Relaxed structures: P212121 Rb2S5(001) on P42/mnm SnO2(100)

2 cells of Rb2S5(001) on 6 of SnO2(100), with [1-10] along [010]; the film is strained by +3.1% and −1.0% in the plane and −0.6% along its normal. The learned potential PET-MAD placed the film on the substrate, for up to three pairs of terminations. DFT then relaxed up to 6 Å on each side of the interface, with the rest of the substrate held and the rest of the film rigid, and the same atoms of each slab alone.

The interface (96 O, 24 Rb, 60 S and 48 Sn atoms), relaxed in r2SCAN+rVV10:
228
Lattice="0 9.5039 0 -9.6145 0 0 0 0 60.48" pbc="T T F"
O -6.41 1.725 7.594
O -3.206 1.725 7.594
O -0.001 1.725 7.594
O -6.41 6.477 7.594
O -3.206 6.477 7.594
O -0.001 6.477 7.594
Sn -8.013 2.321 8.628
Sn -4.808 2.321 8.628
Sn -1.603 2.321 8.628
Sn -8.013 7.073 8.628
Sn -4.808 7.073 8.628
Sn -1.603 7.073 8.628
O -6.41 3.425 9.487
O -3.205 3.425 9.487
O 0 3.425 9.487
O -6.41 8.177 9.487
O -3.205 8.177 9.487
O 0 8.177 9.487
O -8.013 0.973 10.145
O -4.809 0.973 10.145
O -1.604 0.973 10.145
O -8.013 5.725 10.145
O -4.809 5.725 10.145
O -1.604 5.725 10.145
Sn -6.411 0.005 11.03
Sn -3.206 0.005 11.03
Sn -0.001 0.005 11.03
Sn -6.411 4.757 11.03
Sn -3.206 4.757 11.03
Sn -0.001 4.757 11.03
O -8.013 3.822 11.938
O -4.809 3.822 11.938
O -1.604 3.822 11.938
O -8.013 8.574 11.938
O -4.809 8.574 11.938
O -1.604 8.574 11.938
O -6.41 1.451 12.489
O -3.205 1.451 12.489
O 0 1.451 12.489
O -6.41 6.203 12.489
O -3.205 6.203 12.489
O 0 6.203 12.489
Sn -8.012 2.376 13.402
Sn -4.807 2.376 13.402
Sn -1.602 2.376 13.402
Sn -8.012 7.128 13.402
Sn -4.807 7.128 13.402
Sn -1.602 7.128 13.402
O -6.41 3.3 14.325
O -3.205 3.3 14.325
O 0 3.3 14.325
O -6.41 8.052 14.325
O -3.205 8.052 14.325
O 0 8.052 14.325
O -8.012 0.923 14.854
O -4.807 0.923 14.854
O -1.602 0.923 14.854
O -8.012 5.676 14.854
O -4.807 5.676 14.854
O -1.602 5.676 14.854
Sn -6.41 0 15.778
Sn -3.205 0 15.778
Sn 0 0 15.778
Sn -6.41 4.752 15.778
Sn -3.205 4.752 15.778
Sn 0 4.752 15.778
O -8.012 3.828 16.701
O -4.807 3.828 16.701
O -1.602 3.828 16.701
O -8.012 8.58 16.701
O -4.807 8.58 16.701
O -1.602 8.58 16.701
O -6.41 1.452 17.23
O -3.205 1.452 17.23
O 0 1.452 17.23
O -6.41 6.204 17.23
O -3.205 6.204 17.23
O 0 6.204 17.23
Sn -8.012 2.376 18.154
Sn -4.807 2.376 18.154
Sn -1.602 2.376 18.154
Sn -8.012 7.128 18.154
Sn -4.807 7.128 18.154
Sn -1.602 7.128 18.154
O -6.41 3.3 19.077
O -3.205 3.3 19.077
O 0 3.3 19.077
O -6.41 8.052 19.077
O -3.205 8.052 19.077
O 0 8.052 19.077
O -8.012 0.923 19.606
O -4.807 0.923 19.606
O -1.602 0.923 19.606
O -8.012 5.676 19.606
O -4.807 5.676 19.606
O -1.602 5.676 19.606
Sn -6.41 0 20.53
Sn -3.205 0 20.53
Sn 0 0 20.53
Sn -6.41 4.752 20.53
Sn -3.205 4.752 20.53
Sn 0 4.752 20.53
O -8.013 3.808 21.403
O -4.804 3.824 21.43
O -1.603 3.827 21.436
O -8.011 8.576 21.443
O -4.803 8.561 21.448
O -1.606 8.56 21.451
O -6.39 1.428 21.988
O -0.021 1.427 21.996
O -3.2 1.452 21.998
O -6.403 6.177 22.016
O -3.2 6.176 22.027
O -0.005 6.184 22.01
Sn -8.01 2.352 22.843
Sn -4.79 2.405 22.908
Sn -1.617 2.415 22.918
Sn -8.016 7.138 22.893
Sn -4.797 7.113 22.924
Sn -1.602 7.113 22.939
O -9.577 3.356 23.717
O -6.436 3.368 23.69
O -3.211 3.394 23.809
O -6.403 8.093 23.782
O -3.203 8.091 23.823
O -0.002 8.115 23.788
O -4.813 1.03 24.412
O -1.605 1.038 24.424
O -8.017 5.787 24.408
O -7.996 1.085 24.456
O -4.803 5.825 24.539
O -1.583 5.819 24.544
Sn -9.591 4.656 25.25
Sn -6.414 4.686 25.198
Sn -6.408 9.44 25.278
Sn -9.609 9.486 25.279
Sn -3.209 9.479 25.287
Sn -3.204 4.663 25.487
O -1.506 3.759 26.125
O -4.927 3.774 26.157
O -8.023 8.745 26.236
O -7.977 4.119 26.339
O -4.801 8.907 26.372
O -1.602 8.906 26.365
S -3.403 5.659 27.97
S -2.166 2.471 28.417
S -6.588 7.492 28.537
Rb -6.233 3.317 28.633
S -8.534 0.823 29.006
S -2.042 4.488 28.988
Rb -1.315 8.106 28.97
S -6.735 9.414 29.33
S -7.845 6.215 29.565
S -3.348 1.4 29.732
S -6.975 5.571 31.324
S -2.281 0.891 31.416
Rb -9.32 3.116 31.401
Rb -4.562 7.911 31.454
Rb -8.537 8.624 32.044
Rb -3.759 3.856 32.082
S -1.558 6.409 32.145
S -6.317 1.642 32.182
S -6.822 2.622 33.908
S -2.015 7.374 33.908
S -0.314 1.295 34.321
S -5.122 6.047 34.321
S -1.283 3.092 34.435
S -6.09 7.844 34.435
Rb -3.897 0.87 34.548
Rb -8.704 5.622 34.548
S -8.003 1.421 35.123
S -3.196 6.173 35.123
S -4.996 3.247 37.031
S -0.188 7.999 37.031
Rb -0.753 2.474 37.611
Rb -5.56 7.226 37.611
S -3.387 0.346 37.738
S -8.194 5.098 37.738
S -5.19 1.322 37.811
S -0.383 6.074 37.811
S -3.742 4.326 38.27
S -8.55 9.078 38.27
S -9.535 0.148 39.976
S -4.727 4.9 39.976
Rb -7.324 2.678 40.151
Rb -2.516 7.43 40.151
Rb -3.312 1.879 40.717
Rb -8.119 6.631 40.717
S -0.745 4.131 40.88
S -5.552 8.883 40.88
S -0.238 3.154 42.604
S -5.046 7.906 42.604
S -6.739 4.469 43.015
S -1.931 9.221 43.015
S -5.758 2.678 43.133
S -0.951 7.43 43.133
Rb -7.961 0.156 43.244
Rb -3.154 4.908 43.244
S -8.662 4.357 43.814
S -3.855 9.109 43.814
S -2.065 2.528 45.72
S -6.873 7.28 45.72
Rb -6.293 3.298 46.313
Rb -1.486 8.05 46.313
S -8.47 0.681 46.432
S -3.663 5.433 46.432
S -1.864 4.448 46.505
S -6.672 9.2 46.505
S -3.308 1.442 46.971
S -8.116 6.194 46.971
S -2.305 0.876 48.672
S -7.112 5.628 48.672
Rb -9.352 3.081 48.838
Rb -4.545 7.833 48.838
Rb -3.689 3.914 49.43
Rb -8.497 8.666 49.43
S -6.23 1.684 49.587
S -1.423 6.436 49.587
S -6.797 2.659 51.298
S -1.99 7.41 51.298
S -0.302 1.319 51.677
S -5.109 6.071 51.677
Rb -3.9 0.78 51.93
S -1.353 3.047 51.94
Rb -8.707 5.532 51.93
S -6.16 7.799 51.94
S -8.018 1.457 52.507
S -3.211 6.209 52.507

The strained slab of P212121 Rb2S5(001) alone (24 Rb and 60 S atoms), relaxed in r2SCAN+rVV10:
84
Lattice="0 9.5039 0 -9.6145 0 0 0 0 38.4" pbc="T T F"
S -2.004 2.53 7.136
S -6.791 7.303 7.137
S -8.489 0.686 7.746
Rb -6.165 3.19 7.705
S -3.676 5.432 7.745
Rb -1.359 7.942 7.712
S -1.914 4.415 7.977
S -6.722 9.185 7.987
S -3.219 1.312 8.326
S -8.012 6.074 8.309
S -2.267 0.768 10.063
S -7.075 5.522 10.052
Rb -9.331 3.002 10.203
Rb -4.525 7.752 10.201
Rb -3.697 3.821 10.789
Rb -8.506 8.574 10.79
S -6.268 1.587 10.943
S -1.46 6.338 10.944
S -6.798 2.556 12.672
S -1.991 7.308 12.672
S -0.291 1.229 13.085
S -5.098 5.981 13.085
S -1.259 3.026 13.199
S -6.067 7.778 13.199
Rb -3.873 0.804 13.312
Rb -8.68 5.556 13.312
S -7.98 1.355 13.887
S -3.172 6.107 13.887
S -4.972 3.181 15.795
S -0.165 7.933 15.795
Rb -0.729 2.408 16.376
Rb -5.537 7.16 16.376
S -3.364 0.28 16.503
S -8.171 5.032 16.503
S -5.167 1.256 16.576
S -0.359 6.008 16.576
S -3.719 4.26 17.034
S -8.526 9.012 17.034
S -9.511 0.082 18.74
S -4.704 4.834 18.74
Rb -7.3 2.612 18.916
Rb -2.493 7.364 18.916
Rb -3.288 1.813 19.481
Rb -8.096 6.565 19.481
S -0.721 4.065 19.644
S -5.529 8.817 19.644
S -0.215 3.088 21.368
S -5.022 7.84 21.368
S -6.715 4.403 21.78
S -1.908 9.155 21.78
S -5.734 2.612 21.898
S -0.927 7.364 21.898
Rb -7.937 0.09 22.008
Rb -3.13 4.842 22.008
S -8.639 4.291 22.578
S -3.831 9.043 22.578
S -2.042 2.462 24.484
S -6.849 7.214 24.484
Rb -6.27 3.232 25.077
Rb -1.462 7.984 25.077
S -8.446 0.615 25.197
S -3.639 5.367 25.197
S -1.841 4.382 25.269
S -6.648 9.134 25.269
S -3.284 1.376 25.735
S -8.092 6.128 25.735
S -2.281 0.81 27.437
S -7.088 5.562 27.437
Rb -9.329 3.015 27.603
Rb -4.521 7.767 27.603
Rb -3.666 3.849 28.194
Rb -8.473 8.601 28.194
S -6.207 1.618 28.351
S -1.399 6.37 28.351
S -6.773 2.593 30.062
S -1.966 7.344 30.062
S -0.279 1.254 30.442
S -5.086 6.005 30.442
Rb -3.876 0.714 30.694
S -1.329 2.981 30.705
Rb -8.684 5.466 30.694
S -6.136 7.733 30.705
S -7.994 1.391 31.271
S -3.187 6.143 31.271
